Relaxed structures: amorphous Sn57Zn35In8 oxide

A learned potential made each cell by melting and quenching, and DFT then relaxed it at 0 K.

A cell of the glass, with its volume free (In4O63Sn22Zn13), relaxed in r2SCAN+rVV10:
102
Lattice="10.8639 0 0 0 10.8639 0 0 0 10.8639" pbc="T T T"
O 6.914 0.605 0.011
O 9.239 2.956 0.015
O 1.525 10.77 0.001
In 2.678 1.524 0.223
In 4.999 6.837 0.19
O 6.276 8.518 0.334
In 8.34 7.904 0.416
O 3.518 5.37 0.625
Sn 9.828 4.75 0.743
Sn 1.678 6.152 0.793
Zn 7.718 2.114 0.876
O 2.022 8.168 0.903
Sn 5.632 10.323 0.947
Zn 10.761 10.452 0.929
O 0.833 4.263 1.177
O 10.587 6.678 1.209
O 6.029 5.271 1.273
Sn 4.575 3.756 1.4
O 9.365 9.476 1.842
O 2.904 2.689 1.944
O 6.091 2.557 1.988
O 4.33 7.591 2.248
O 3.97 10.534 2.22
O 8.117 7.117 2.336
O 8.821 4.387 2.386
Sn 2.805 8.944 2.579
O 1.244 10.187 2.732
O 8.429 1.643 2.751
Zn 9.978 7.672 2.803
O 6.497 10.58 2.79
O 0.313 2.131 2.886
Sn 7.18 5.484 2.872
O 2.08 5.789 2.92
Sn 1.508 3.781 3.072
O 4.438 4.316 3.412
Sn 8.456 10.551 3.402
Zn 9.588 3.08 3.641
Sn 3.987 6.249 3.733
Zn 4.805 0.123 3.949
Sn 6.752 2.225 3.901
Sn 1.141 0.748 4.11
O 5.98 6.506 4.332
O 7.207 4.116 4.365
O 2.8 7.958 4.396
O 8.148 8.89 4.448
O 0.065 4.745 4.466
O 10.737 7.802 4.518
O 10.164 0.124 4.632
O 2.146 2.595 4.648
O 4.944 1.892 4.685
O 7.606 0.767 5.096
Zn 6.335 8.39 5.09
O 4.872 9.591 5.173
In 1.255 6.367 5.314
O 3.2 5.384 5.41
Sn 3.804 3.392 5.508
O 2.278 10.741 5.514
O 9.515 2.76 5.557
Zn 6.522 5.333 5.89
Sn 9.337 8.177 5.923
Sn 3.298 8.98 6.238
Sn 9.282 0.898 6.357
Sn 10.009 4.442 6.504
O 7.5 7.534 6.518
O 5.323 4.043 6.658
O 10.27 6.593 6.836
O 1.102 4.645 6.934
O 8.067 4.953 6.952
O 2.104 7.486 6.983
O 4.869 7.798 7.05
O 9.494 9.809 7.032
Zn 2.018 0.942 7.218
O 3.03 2.658 7.397
O 0.158 1.314 7.477
O 5.468 1.48 8.008
Zn 3.726 6.59 7.98
O 2.893 10.114 7.99
O 8.5 1.581 8.067
Zn 0.596 7.034 8.344
Sn 6.665 8.067 8.265
O 6.351 9.946 8.276
O 9.839 3.983 8.537
Zn 4.644 10.751 8.513
Sn 4.943 3.257 8.556
Sn 1.851 4.077 8.647
O 3.678 4.859 8.737
Sn 7.885 4.88 8.929
Zn 7.059 0.791 8.97
Zn 9.847 9.679 8.961
O 6.292 6.315 9.148
Sn 10.131 2.013 9.259
O 8.48 8.299 9.279
O 0.611 8.656 9.312
O 6.663 3.521 9.554
O 1.248 2.537 9.738
O 1.125 5.697 9.705
O 3.68 7.713 9.654
Sn 2.421 9.239 9.919
O 9.797 0.285 10.204
O 4.093 10.546 10.437
O 4.223 2.76 10.468
O 8.624 5.83 10.491

A cell of the glass, with its volume free (In2O61Sn22Zn14), relaxed in r2SCAN+rVV10:
99
Lattice="10.705 0 0 0 10.705 0 0 0 10.705" pbc="T T T"
Sn 6.483 2.601 0.037
Zn 9.727 6.608 0.1
Sn 5.069 5.384 0.253
O 2.089 8.904 0.313
O 7.155 9.196 0.423
O 5.981 0.742 0.518
Sn 0.116 2.903 0.574
O 1.872 3.881 0.711
O 4.821 3.451 0.819
Sn 9.128 9.983 0.814
O 2.27 1.152 0.858
O 9.869 1.239 1.026
Sn 1.725 5.829 1.128
O 3.564 6.665 1.151
O 4.268 9.629 1.372
Zn 3.237 2.712 1.667
O 10.677 6.418 1.775
O 7.343 2.723 1.86
O 6.003 5.826 2.046
Sn 2.22 10.146 1.961
O 0.199 9.704 2.126
Sn 6.192 10.131 2.058
O 8.784 8.106 2.295
O 8.165 10.644 2.527
Zn 8.824 1.839 2.638
O 0.178 3.088 2.762
Zn 6.796 4.207 2.816
Zn 4.349 7.312 2.98
O 8.415 5.29 3.102
Sn 7.361 6.972 3.085
O 5.977 8.408 3.107
O 1.932 5.613 3.237
O 3.841 3.313 3.429
O 5.281 0.504 3.49
In 10.452 5.366 3.548
O 3.009 8.85 3.475
O 2.337 0.76 3.631
Sn 9.853 9.004 3.744
Zn 5.266 2.314 4.263
Sn 0.739 1.864 4.396
O 4.614 5.963 4.411
O 9.32 2.09 4.587
Sn 3.048 4.694 4.635
O 0.116 7.469 4.603
O 6.649 3.732 4.817
Zn 2.026 7.823 4.792
Sn 3.865 10.437 4.764
O 0.076 10.483 4.789
O 8.325 9.376 5.006
O 7.191 6.838 5.141
O 1.61 3.466 5.384
O 9.896 4.97 5.513
Zn 8.592 0.423 5.605
O 4.321 1.427 5.769
Sn 8.509 3.538 5.881
Sn 5.936 5.467 5.899
O 2.41 6.31 5.949
Zn 6.817 8.638 5.909
O 5.053 9.278 5.862
O 2.49 9.462 6.061
O 0.758 1.441 6.487
O 4.26 4.281 6.526
Zn 0.311 6.265 6.528
Sn 0.734 10.106 6.746
O 7.899 1.777 6.804
O 7.375 4.652 7.211
O 5.199 6.691 7.353
Zn 4.038 8.878 7.405
O 9.577 10.465 7.383
In 4.643 2.398 7.524
O 0.142 8.073 7.489
Sn 1.165 3.111 7.551
O 9.756 3.441 7.635
Sn 3.293 5.819 7.815
O 1.379 5.034 7.858
O 7.103 8.963 8.005
Sn 9.202 1.477 8.42
O 2.797 2.282 8.369
Zn 9.012 8.738 8.355
O 1.479 10.165 8.638
Zn 6.651 7.137 8.679
O 2.988 7.708 8.657
O 5.913 1.631 8.893
Sn 8.466 4.569 9.046
O 8.531 6.576 9.103
O 4.569 9.763 9.122
O 0.342 2.054 9.327
Sn 1.08 8.312 9.344
O 3.868 4.919 9.434
Sn 6.448 10.365 9.494
Zn 2.148 0.975 9.646
O 8.428 0.098 9.666
O 8.234 2.664 9.675
O 6.707 4.583 10.091
O 1 6.484 10.066
O 5.538 7.218 10.233
O 9.932 8.66 10.189
Sn 3.986 8.402 10.52
O 9.797 4.518 10.614

A cell of the glass, with its volume free (In4O61Sn21Zn13), relaxed in r2SCAN+rVV10:
99
Lattice="10.8475 0 0 0 10.8475 0 0 0 10.8475" pbc="T T T"
O 10.026 2.352 0.041
O 8.782 7.301 0.011
O 1.541 8.594 0.159
Sn 10.472 8.324 0.413
Zn 7.898 2.886 0.451
Sn 0.394 3.862 0.453
O 2.256 5.989 0.654
O 5.851 7.234 0.657
Zn 0.112 0.781 0.828
O 4.725 3.873 0.806
O 1.971 0.228 1.031
O 7.725 4.827 0.955
O 9.699 10.147 1.132
Sn 3.112 7.727 1.3
O 1.854 3.126 1.544
Sn 5.906 5.328 1.536
O 7.218 9.868 1.562
Zn 3.121 4.547 1.832
Zn 8.908 6.18 1.837
O 10.208 4.553 2.077
O 10.269 7.562 2.237
O 4.192 9.032 2.338
In 2.739 1.47 2.433
O 7.891 2.139 2.385
O 4.226 6.194 2.363
Sn 6.086 8.463 2.392
Zn 8.501 0.106 2.702
O 10.507 1.464 2.693
O 4.687 1.288 2.855
O 7.185 6.767 2.865
O 2.086 7.246 3.022
Sn 9.442 3.144 3.241
Zn 6.133 2.458 3.295
O 6.019 4.374 3.361
O 0.931 9.966 3.625
Sn 0.519 8.101 3.839
O 2.774 4.451 3.85
O 6.355 9.468 4.103
Zn 4.986 0.074 4.271
O 2.06 1.738 4.407
Sn 3.281 6.302 4.415
O 9.055 0.062 4.633
Sn 0.202 0.715 4.559
O 8.635 4.506 4.605
Sn 6.907 5.66 4.634
O 5.065 7.022 4.745
O 10.076 7.112 4.941
O 10.347 2.605 4.98
O 6.34 1.502 5.05
Sn 2.288 3.506 5.539
O 1.936 7.487 5.55
O 4.202 9.941 5.782
O 0.702 4.734 5.94
O 7.313 7.134 5.861
Sn 5.801 8.585 5.874
Zn 8.801 8.279 6.127
Sn 7.825 0.565 6.233
O 6.158 4.68 6.229
O 3.424 5.181 6.299
O 0.901 0.219 6.363
Sn 9.659 3.895 6.406
Zn 2.873 0.277 6.527
Sn 0.295 6.632 6.641
O 7.401 9.515 6.635
O 8.144 2.605 6.804
In 5.932 2.709 6.852
O 2.864 2.236 6.973
O 10.473 8.517 7.04
Zn 2.883 8.187 7.203
O 9.486 5.68 7.432
O 4.786 7.73 7.481
O 6.283 0.867 7.604
O 9.264 0.342 7.705
Sn 5.008 5.493 7.669
O 10.646 3.021 7.931
Sn 0.133 10.178 8.013
O 1.575 6.919 8.144
O 2.293 9.747 8.164
Zn 1.504 2.31 8.414
O 4.94 3.637 8.413
O 6.605 6.316 8.798
In 9.041 2.059 8.87
O 3.998 6.131 9.341
Zn 5.818 0.47 9.376
O 0.948 0.652 9.405
O 7.968 3.695 9.464
In 8.553 5.66 9.465
O 6.544 9.422 9.525
Sn 2.028 5.695 9.57
Sn 5.437 7.757 9.584
O 9.864 9.348 9.574
O 2.096 3.688 9.741
O 4.043 0.998 9.872
Zn 4.096 3.008 10.03
O 10.827 5.438 10.134
Sn 2.642 10.399 10.11
O 7.635 1.022 10.264
O 3.908 8.788 10.417
Sn 8.136 9.952 10.591

A cell of the glass, with its volume free (In4O63Sn22Zn13), relaxed in r2SCAN+rVV10:
102
Lattice="10.8347 0 0 0 10.8347 0 0 0 10.8347" pbc="T T T"
O 4.805 2.751 0.075
O 3.369 8.029 0.055
O 7.089 9.254 0.188
O 7.153 1.066 0.278
O 4.134 5.084 0.273
O 7.371 4.293 0.46
Sn 0.712 0.977 0.718
O 1.574 9.824 0.77
O 1.63 3.449 0.904
O 9.825 10.596 0.876
O 5.752 7.296 0.951
O 0.885 6.681 1.102
Sn 3.539 9.939 1.28
Sn 3.96 6.67 1.459
O 8.767 7.202 1.483
Sn 3.574 3.463 1.555
O 3.046 1.07 1.678
Sn 7.156 8.339 1.948
O 10.161 4.665 1.954
Zn 6.869 0.748 2.204
Zn 8.279 4.028 2.217
O 5.282 10.06 2.411
O 0.168 1.394 2.517
O 3.313 8.258 2.55
O 3.389 5.25 2.667
Sn 10.402 6.606 2.653
O 5.009 2.462 2.93
Zn 0.541 3.273 2.876
O 7.861 9.951 3.005
In 9.91 10.421 2.989
O 6.913 4.895 3.201
O 7.824 2.202 3.314
O 2.46 3.048 3.387
O 0.033 8.559 3.421
O 6.324 7.675 3.633
Sn 3.494 1.275 3.693
O 2.317 10.41 3.859
O 1.262 6.441 4.124
Sn 2.109 8.348 4.101
Sn 6.204 3.409 4.321
O 9.208 6.47 4.341
Sn 5.532 9.265 4.471
O 10.472 3.516 4.567
Zn 7.172 6.217 4.561
In 2.713 4.82 4.691
O 5.139 0.344 4.787
O 10.295 0.446 4.852
O 4.782 4.803 4.924
Sn 9.174 2.094 5.064
O 3.913 8.29 5.188
O 7.908 3.738 5.54
O 3.016 1.645 5.618
In 10.321 7.76 5.576
In 1.402 0.251 5.673
Zn 9.554 4.828 5.687
O 1.341 8.836 5.933
O 7.766 1.031 6.017
O 5.645 2.717 6.231
O 6.653 8.97 6.162
O 6.795 5.995 6.444
O 2.051 4.018 6.512
Sn 4.704 1.003 6.693
O 9.556 9.255 6.677
Zn 5.164 4.796 6.754
O 2.659 6.508 6.779
O 10.398 6.094 6.855
O 3.431 10.308 7.08
O 9.581 2.763 7.187
Sn 3.209 8.335 7.18
Sn 7.902 10.296 7.177
Zn 7.491 2.749 7.275
O 0.741 0.533 7.54
Sn 1.23 5.437 7.686
Sn 6.671 7.403 7.755
O 6.159 0.304 8.034
Zn 0.074 9.572 8.043
Zn 3.013 3.307 8.176
O 4.861 8 8.321
O 4.466 4.59 8.446
O 3.967 1.676 8.488
Sn 10.728 1.999 8.613
O 7.751 8.822 8.605
O 1.927 8.943 8.694
O 9.086 0.329 8.755
Zn 2.75 0.019 8.92
O 1.127 3.707 8.89
O 6.793 2.88 9.063
O 6.789 6.179 9.395
O 1.5 6.198 9.533
O 10.343 8.638 9.729
O 1.463 1.146 9.795
Sn 5.594 1.237 9.813
O 9.717 5.2 9.795
Sn 5.738 4.483 9.999
Zn 5.34 8.529 10.153
Sn 8.778 9.82 10.219
O 4.419 10.429 10.318
Sn 1.325 8.054 10.448
O 10.118 2.4 10.527
Zn 8.221 2.662 10.545
Zn 8.3 6.029 10.695
Sn 0.479 4.752 10.758

A cell of the glass, with its volume free (In2O61Sn22Zn14), relaxed in r2SCAN+rVV10:
99
Lattice="10.7204 0 0 0 10.7204 0 0 0 10.7204" pbc="T T T"
O 8.989 6.673 0.187
O 7.168 10.074 0.338
O 1.874 0.595 0.367
O 4.613 0.654 0.427
O 9.928 9.673 0.453
O 1.729 7.732 0.554
Zn 3.424 9.834 0.554
O 6.923 1.956 0.747
Sn 4.99 5.21 0.666
O 4.281 3.361 0.898
Sn 8.261 3.434 0.935
O 1.289 3.605 1.046
O 9.505 1.865 1.433
Sn 0.825 1.749 1.646
Zn 8.088 0.525 1.653
O 6.26 5.993 2.007
O 3.618 5.799 2.107
Zn 8.172 6.344 2.1
O 8.291 8.3 2.148
In 5.056 1.969 2.217
O 3.493 8.869 2.197
Sn 10.203 9.189 2.336
O 8.852 4.557 2.458
Sn 2.273 7.258 2.45
Zn 2.387 4.244 2.713
O 0.302 7.524 2.834
O 0.437 0.171 2.938
O 3.513 0.699 2.99
O 7.144 10.565 3.165
O 6.78 2.537 3.378
O 1.39 2.622 3.367
Zn 5.181 6.533 3.481
O 4.048 3.189 3.86
O 1.667 5.708 3.888
O 5.605 8.377 3.992
Sn 3.937 9.618 4.05
Sn 7.546 8.8 4.14
O 9.527 9.468 4.218
In 8.613 3.606 4.289
Zn 10.504 6.501 4.415
O 2.85 7.958 4.423
Sn 2.689 1.72 4.582
O 8.361 7.022 4.598
Sn 6.937 1.064 4.747
O 8.954 1.63 4.897
Sn 10.595 0.307 5.002
O 4.963 0.407 5.02
O 4.425 5.707 5.011
O 6.921 4.595 5.096
O 2.14 10.437 5.163
Sn 5.03 3.85 5.52
O 9.668 4.985 5.511
Sn 2.683 6.416 5.672
O 0.905 1.856 5.807
O 7.39 10.098 5.825
O 0.698 7.09 6.191
O 6.229 2.137 6.328
O 3.521 2.344 6.328
Sn 7.795 5.972 6.281
O 2.101 4.737 6.626
O 6.566 7.442 6.771
O 4.246 9.422 6.793
O 10.089 10.156 6.752
Sn 4.637 0.722 7.104
Zn 2.313 9.6 7.105
Sn 0.221 5.306 7.183
O 5.074 4.475 7.395
O 3.438 7.032 7.566
Zn 10.409 8.269 7.575
Sn 8.241 10.401 7.603
Sn 1.474 2.062 7.742
O 10.68 3.481 7.835
O 7.771 4.526 7.819
O 9.292 6.509 7.764
O 2.791 0.551 8.076
Zn 6.391 3.232 8.094
Sn 5.252 8.14 8.099
Zn 3.406 4.679 8.25
O 6.221 10.12 8.317
O 1.285 8.824 8.596
O 7.885 1.365 8.684
O 5.119 1.899 8.79
O 8.948 9.016 8.786
O 0.096 1.124 8.895
Zn 9.433 2.481 8.898
O 1.047 5.894 9.008
O 2.391 3.208 9.121
Sn 8.104 5.694 9.4
Sn 2.463 7.321 9.476
O 6.753 7.329 9.563
O 4.019 8.668 9.679
Zn 0.636 10.267 9.844
O 3.845 5.779 9.883
Sn 6.237 0.706 9.958
O 9.39 4.054 10.123
Zn 0.88 4.334 10.108
Zn 3.397 2.051 10.297
O 6.808 4.519 10.533
Sn 8.227 8.503 10.597
